Relaxed structures from a DFT study of Sc(acac)2 adsorbed on Sc/Si-terminated ScSi(010) (axes c < a < b)

They can include metastable forms and reference structures, such as a clean host or a free molecule. Learned potentials proposed many of the starting structures, and made any amorphous part.

A slab (C10H14O4Sc45Si44), relaxed in rev-vdW-DF2 with the first 44 atoms held:
117
Lattice="13.552 0 0 -4.034 11.804 0 0 0 25" pbc="T T F"
Sc 0.741 0.536 6
Sc 8.998 1.61 6
Sc 3.703 2.683 6
Sc 11.96 3.756 6
Sc 6.666 4.829 6
Sc 1.371 5.902 6
Sc 9.628 6.975 6
Sc 4.334 8.048 6
Sc -0.961 9.121 6
Sc 7.296 10.194 6
Sc 2.001 11.267 6
Si 3.388 0 6.562
Si 11.645 1.073 6.562
Si 6.35 2.146 6.562
Si 1.056 3.219 6.562
Si 9.313 4.292 6.562
Si 4.018 5.365 6.562
Si -1.276 6.439 6.562
Si 6.981 7.512 6.562
Si 1.686 8.585 6.562
Si 9.943 9.658 6.562
Si 4.649 10.731 6.562
Si 10.164 0 8.182
Si 4.869 1.073 8.182
Si -0.425 2.146 8.182
Si 7.832 3.219 8.182
Si 2.537 4.292 8.182
Si 10.794 5.365 8.182
Si 5.5 6.439 8.182
Si 0.205 7.512 8.182
Si 8.462 8.585 8.182
Si 3.167 9.658 8.182
Si -2.127 10.731 8.182
Sc 7.517 0.536 8.744
Sc 2.222 1.61 8.744
Sc 10.479 2.683 8.744
Sc 5.184 3.756 8.744
Sc -0.11 4.829 8.744
Sc 8.147 5.902 8.744
Sc 2.852 6.975 8.744
Sc -2.442 8.048 8.744
Sc 5.815 9.121 8.744
Sc 0.52 10.194 8.744
Sc 8.777 11.267 8.744
Sc 10.157 0.001 10.934
Sc 4.871 1.089 10.945
Sc -0.423 2.144 10.935
Sc 7.828 3.218 10.944
Sc 2.542 4.296 10.946
Sc 10.798 5.34 10.909
Sc 0.224 7.507 10.937
Sc 8.444 8.584 10.929
Sc -2.141 10.739 10.936
Sc 5.505 6.448 10.965
Sc 3.173 9.655 10.952
Si -2.449 8.033 11.434
Si 7.509 0.536 11.494
Si 2.222 1.602 11.523
Si 10.477 2.682 11.499
Si 5.188 3.766 11.511
Si -0.103 4.831 11.505
Si 8.142 5.892 11.467
Si 2.862 6.983 11.541
Si 5.806 9.116 11.519
Si 0.526 10.209 11.506
Si 8.773 11.271 11.497
Si 9.653 6.936 12.981
Si -1.006 9.107 13.002
Si 11.966 3.755 13.144
Si 7.268 10.224 13.115
Si 2.009 11.281 13.138
Si 0.728 0.513 13.151
Si 8.994 1.626 13.169
Si 3.704 2.671 13.176
Si 6.688 4.862 13.184
Si 1.37 5.893 13.161
Si 4.361 8.05 13.213
Sc 11.642 1.084 13.567
Sc 6.355 2.156 13.588
Sc 1.051 3.207 13.576
Sc 9.334 4.329 13.599
Sc 4.026 5.356 13.595
Sc 4.637 10.748 13.588
Sc -1.303 6.447 13.713
Sc 7.162 7.576 13.715
Sc 9.836 9.546 13.745
Sc 1.609 8.589 13.78
Sc -0.665 11.744 13.765
O -1.687 6.955 15.701
O 1.028 8.785 15.694
Sc -1.182 9.046 15.747
O 10.305 9.286 15.72
O -0.599 11.168 15.683
C 9.176 8.423 15.857
H 11.407 4.359 16.251
C 10.719 6.416 16.261
C 9.519 7.075 16.301
H 7.82 10.068 16.293
H 7.184 8.471 16.748
C 8.101 9.088 16.705
H 8.708 6.527 16.793
C 10.951 5.094 16.939
C 0.78 8.813 17.029
C -0.668 10.934 17.02
H 10.015 4.678 17.338
H 1.482 0.104 17.363
H 1.079 6.715 17.381
C 0.062 9.88 17.617
H 2.903 1.102 17.742
H 8.444 9.237 17.75
C 2.498 0.075 17.792
H 11.658 5.215 17.779
C 1.375 7.686 17.815
H 2.479 7.731 17.782
H -0.118 9.761 18.688
H -1.61 11.589 18.849
H 1.06 7.713 18.866

A slab (C10H14O4Sc45Si44), relaxed in rev-vdW-DF2 with the first 44 atoms held:
117
Lattice="13.552 0 0 -4.034 11.804 0 0 0 25" pbc="T T F"
Sc 0.741 0.536 6
Sc 8.998 1.61 6
Sc 3.703 2.683 6
Sc 11.96 3.756 6
Sc 6.666 4.829 6
Sc 1.371 5.902 6
Sc 9.628 6.975 6
Sc 4.334 8.048 6
Sc -0.961 9.121 6
Sc 7.296 10.194 6
Sc 2.001 11.267 6
Si 3.388 0 6.562
Si 11.645 1.073 6.562
Si 6.35 2.146 6.562
Si 1.056 3.219 6.562
Si 9.313 4.292 6.562
Si 4.018 5.365 6.562
Si -1.276 6.439 6.562
Si 6.981 7.512 6.562
Si 1.686 8.585 6.562
Si 9.943 9.658 6.562
Si 4.649 10.731 6.562
Si 10.164 0 8.182
Si 4.869 1.073 8.182
Si -0.425 2.146 8.182
Si 7.832 3.219 8.182
Si 2.537 4.292 8.182
Si 10.794 5.365 8.182
Si 5.5 6.439 8.182
Si 0.205 7.512 8.182
Si 8.462 8.585 8.182
Si 3.167 9.658 8.182
Si -2.127 10.731 8.182
Sc 7.517 0.536 8.744
Sc 2.222 1.61 8.744
Sc 10.479 2.683 8.744
Sc 5.184 3.756 8.744
Sc -0.11 4.829 8.744
Sc 8.147 5.902 8.744
Sc 2.852 6.975 8.744
Sc -2.442 8.048 8.744
Sc 5.815 9.121 8.744
Sc 0.52 10.194 8.744
Sc 8.777 11.267 8.744
Sc 4.86 1.077 10.939
Sc -0.427 2.142 10.941
Sc 7.814 3.217 10.933
Sc 2.546 4.298 10.935
Sc 10.79 5.37 10.935
Sc 5.5 6.437 10.935
Sc 0.215 7.528 10.933
Sc 8.464 8.582 10.933
Sc 3.174 9.658 10.941
Sc -2.126 10.74 10.932
Sc 6.122 11.788 10.938
Si 7.515 0.538 11.487
Si 2.212 1.617 11.514
Si 10.454 2.668 11.494
Si 5.179 3.758 11.493
Si -0.093 4.848 11.494
Si 8.153 5.903 11.501
Si 2.854 6.975 11.489
Si -2.446 8.047 11.502
Si 5.823 9.116 11.503
Si 0.519 10.2 11.492
Si 8.777 11.268 11.519
Si 11.955 3.76 13.007
Si 8.976 1.6 13.138
Si 1.385 5.918 13.138
Si 9.629 6.974 13.133
Si -0.953 9.129 13.146
Si 0.746 0.524 13.151
Si 3.696 2.687 13.163
Si 6.656 4.825 13.15
Si 4.34 8.045 13.169
Si 7.299 10.19 13.172
Si 2.002 11.27 13.164
Sc 6.34 2.145 13.566
Sc 4.019 5.367 13.572
Sc 6.997 7.502 13.578
Sc 1.693 8.591 13.567
Sc 9.953 9.641 13.583
Sc 4.648 10.73 13.574
Sc -0.647 11.802 13.571
Sc 11.642 1.096 13.733
Sc 1.029 3.229 13.731
Sc 9.312 4.295 13.719
Sc -1.28 6.441 13.721
O 11.787 1.59 15.677
O 0.519 3.246 15.675
Sc 11.934 3.79 15.715
O 9.868 4.262 15.742
O -1.414 5.899 15.741
H -0.854 8.479 16.244
H 7.244 4.55 16.255
C 9.258 5.345 16.326
C -2.252 6.825 16.313
C 9.97 6.512 16.61
C -1.551 7.991 16.946
C 11.78 1.827 17.009
C 0.297 3.328 17.007
C 7.933 5.045 16.961
H 9.41 7.289 17.137
H 9.688 1.458 17.331
H 1.292 5.205 17.325
H 7.451 5.962 17.328
H -2.27 8.746 17.297
C -0.745 2.588 17.613
H 10.748 0.091 17.735
H 2.267 3.777 17.732
C 10.662 1.192 17.775
C 1.246 4.198 17.771
H 8.065 4.361 17.821
H -0.956 7.655 17.818
H -0.877 2.771 18.681
H 10.666 1.5 18.829
H 0.952 4.292 18.825

A slab (C10H14O4Sc45Si44), relaxed in rev-vdW-DF2 with the first 44 atoms held:
117
Lattice="13.552 0 0 -4.034 11.804 0 0 0 25" pbc="T T F"
Sc 0.741 0.536 6
Sc 8.998 1.61 6
Sc 3.703 2.683 6
Sc 11.96 3.756 6
Sc 6.666 4.829 6
Sc 1.371 5.902 6
Sc 9.628 6.975 6
Sc 4.334 8.048 6
Sc -0.961 9.121 6
Sc 7.296 10.194 6
Sc 2.001 11.267 6
Si 3.388 0 6.562
Si 11.645 1.073 6.562
Si 6.35 2.146 6.562
Si 1.056 3.219 6.562
Si 9.313 4.292 6.562
Si 4.018 5.365 6.562
Si -1.276 6.439 6.562
Si 6.981 7.512 6.562
Si 1.686 8.585 6.562
Si 9.943 9.658 6.562
Si 4.649 10.731 6.562
Si 10.164 0 8.182
Si 4.869 1.073 8.182
Si -0.425 2.146 8.182
Si 7.832 3.219 8.182
Si 2.537 4.292 8.182
Si 10.794 5.365 8.182
Si 5.5 6.439 8.182
Si 0.205 7.512 8.182
Si 8.462 8.585 8.182
Si 3.167 9.658 8.182
Si -2.127 10.731 8.182
Sc 7.517 0.536 8.744
Sc 2.222 1.61 8.744
Sc 10.479 2.683 8.744
Sc 5.184 3.756 8.744
Sc -0.11 4.829 8.744
Sc 8.147 5.902 8.744
Sc 2.852 6.975 8.744
Sc -2.442 8.048 8.744
Sc 5.815 9.121 8.744
Sc 0.52 10.194 8.744
Sc 8.777 11.267 8.744
Sc 10.172 0.002 10.941
Sc 4.871 1.083 10.932
Sc -0.432 2.131 10.939
Sc 7.824 3.224 10.939
Sc 2.536 4.289 10.941
Sc 10.778 5.364 10.934
Sc 5.51 6.445 10.935
Sc 0.202 7.517 10.935
Sc 8.464 8.584 10.935
Sc 3.179 9.676 10.933
Sc -2.124 10.73 10.933
Si 7.516 0.543 11.492
Si 2.222 1.611 11.519
Si 10.479 2.686 11.488
Si 5.176 3.764 11.514
Si -0.134 4.815 11.494
Si 8.143 5.905 11.493
Si 2.871 6.995 11.494
Si -2.435 8.05 11.501
Si 5.818 9.123 11.488
Si 0.518 10.195 11.502
Si 8.786 11.263 11.503
Si 1.367 5.908 13.006
Si 11.94 3.748 13.139
Si 4.35 8.066 13.137
Si -0.96 9.122 13.132
Si 2.012 11.277 13.146
Si 0.745 0.534 13.173
Si 9 1.613 13.164
Si 3.709 2.671 13.151
Si 6.66 4.835 13.163
Si 9.621 6.973 13.151
Si 7.304 10.193 13.169
Sc 11.645 1.073 13.574
Sc 6.351 2.145 13.571
Sc 9.304 4.292 13.567
Sc 6.983 7.515 13.572
Sc 9.961 9.65 13.577
Sc 4.657 10.738 13.567
Sc -0.634 11.788 13.583
Sc 1.054 3.244 13.736
Sc 3.994 5.376 13.729
Sc -1.275 6.444 13.72
Sc 1.686 8.589 13.719
O 1.202 3.741 15.68
O 3.484 5.396 15.673
Sc 1.347 5.94 15.714
O -0.717 6.424 15.743
O 1.564 8.047 15.739
H 2.148 10.623 16.235
H 10.214 6.734 16.258
C -1.317 7.513 16.328
C 0.732 8.983 16.304
C -0.6 8.677 16.605
C 1.442 10.143 16.936
C 1.196 3.979 17.011
C 3.265 5.482 17.005
C 10.907 7.224 16.963
H -1.155 9.459 17.13
H -0.894 3.606 17.338
H 4.257 7.361 17.314
H 10.431 8.146 17.327
H 0.731 10.908 17.281
C 2.224 4.742 17.613
H 0.17 2.243 17.745
H 5.235 5.936 17.726
C 0.081 3.344 17.781
C 4.213 6.356 17.765
H 11.033 6.541 17.825
H 2.031 9.804 17.811
H 2.093 4.927 18.681
H 0.086 3.656 18.834
H 3.92 6.453 18.819

A slab (C10H14O4Sc45Si44), relaxed in rev-vdW-DF2 with the first 44 atoms held:
117
Lattice="13.552 0 0 -4.034 11.804 0 0 0 25" pbc="T T F"
Sc 0.741 0.536 6
Sc 8.998 1.61 6
Sc 3.703 2.683 6
Sc 11.96 3.756 6
Sc 6.666 4.829 6
Sc 1.371 5.902 6
Sc 9.628 6.975 6
Sc 4.334 8.048 6
Sc -0.961 9.121 6
Sc 7.296 10.194 6
Sc 2.001 11.267 6
Si 3.388 0 6.562
Si 11.645 1.073 6.562
Si 6.35 2.146 6.562
Si 1.056 3.219 6.562
Si 9.313 4.292 6.562
Si 4.018 5.365 6.562
Si -1.276 6.439 6.562
Si 6.981 7.512 6.562
Si 1.686 8.585 6.562
Si 9.943 9.658 6.562
Si 4.649 10.731 6.562
Si 10.164 0 8.182
Si 4.869 1.073 8.182
Si -0.425 2.146 8.182
Si 7.832 3.219 8.182
Si 2.537 4.292 8.182
Si 10.794 5.365 8.182
Si 5.5 6.439 8.182
Si 0.205 7.512 8.182
Si 8.462 8.585 8.182
Si 3.167 9.658 8.182
Si -2.127 10.731 8.182
Sc 7.517 0.536 8.744
Sc 2.222 1.61 8.744
Sc 10.479 2.683 8.744
Sc 5.184 3.756 8.744
Sc -0.11 4.829 8.744
Sc 8.147 5.902 8.744
Sc 2.852 6.975 8.744
Sc -2.442 8.048 8.744
Sc 5.815 9.121 8.744
Sc 0.52 10.194 8.744
Sc 8.777 11.267 8.744
Sc 4.867 1.092 10.925
Sc -0.425 2.141 10.943
Sc 7.832 3.219 10.943
Sc 2.536 4.298 10.943
Sc 10.796 5.346 10.926
Sc 5.501 6.443 10.947
Sc 8.452 8.587 10.938
Sc 3.178 9.656 10.938
Sc -2.141 10.734 10.95
Sc 6.128 11.8 10.947
Sc 0.218 7.508 10.95
Si 7.521 0.545 11.468
Si 2.217 1.601 11.52
Si 10.476 2.675 11.505
Si 5.187 3.763 11.505
Si -0.105 4.837 11.52
Si 8.143 5.894 11.468
Si 2.853 6.979 11.528
Si -2.452 8.034 11.472
Si 5.815 9.121 11.511
Si 0.529 10.209 11.471
Si 8.776 11.264 11.529
Si 9.624 6.945 13.033
Si -0.961 9.121 13.015
Si 2.005 11.298 13.031
Si 0.747 0.518 13.17
Si 8.983 1.603 13.177
Si 3.701 2.688 13.153
Si 11.963 3.751 13.154
Si 6.68 4.835 13.176
Si 1.365 5.92 13.17
Si 4.369 8.035 13.159
Si 7.261 10.207 13.161
Sc 11.641 1.08 13.583
Sc 6.335 2.121 13.597
Sc 1.056 3.219 13.579
Sc 9.329 4.317 13.597
Sc 4.022 5.359 13.582
Sc 7.066 7.53 13.634
Sc 4.56 10.711 13.636
Sc 3.449 0.002 13.761
Sc -1.338 6.437 13.764
Sc 1.741 8.684 13.794
Sc 9.892 9.56 13.796
Sc -0.956 9.123 15.658
O -1.402 7.086 15.782
O 1.089 8.842 15.78
O -3.001 9.406 15.782
O -0.508 11.163 15.781
C 9.474 8.535 16.017
C 2.168 9.713 16.01
C 10.983 6.484 16.237
C 0.658 11.762 16.24
H 3.884 1.979 16.274
H 11.795 4.464 16.275
C 9.795 7.178 16.349
H 3.616 8.118 16.326
H 8.022 10.127 16.325
C 1.846 11.07 16.348
H 8.963 6.6 16.767
C 3.279 9.05 16.803
C 8.362 9.197 16.807
H 2.678 11.647 16.769
C 4.467 1.29 16.908
C 11.208 5.152 16.905
H 7.487 8.532 16.898
H 4.155 9.714 16.893
H 5.422 1.774 17.163
H 10.253 4.665 17.155
H 3.895 1.157 17.845
H -1.778 5.285 17.846
H 2.943 8.8 17.83
H 8.697 9.452 17.832
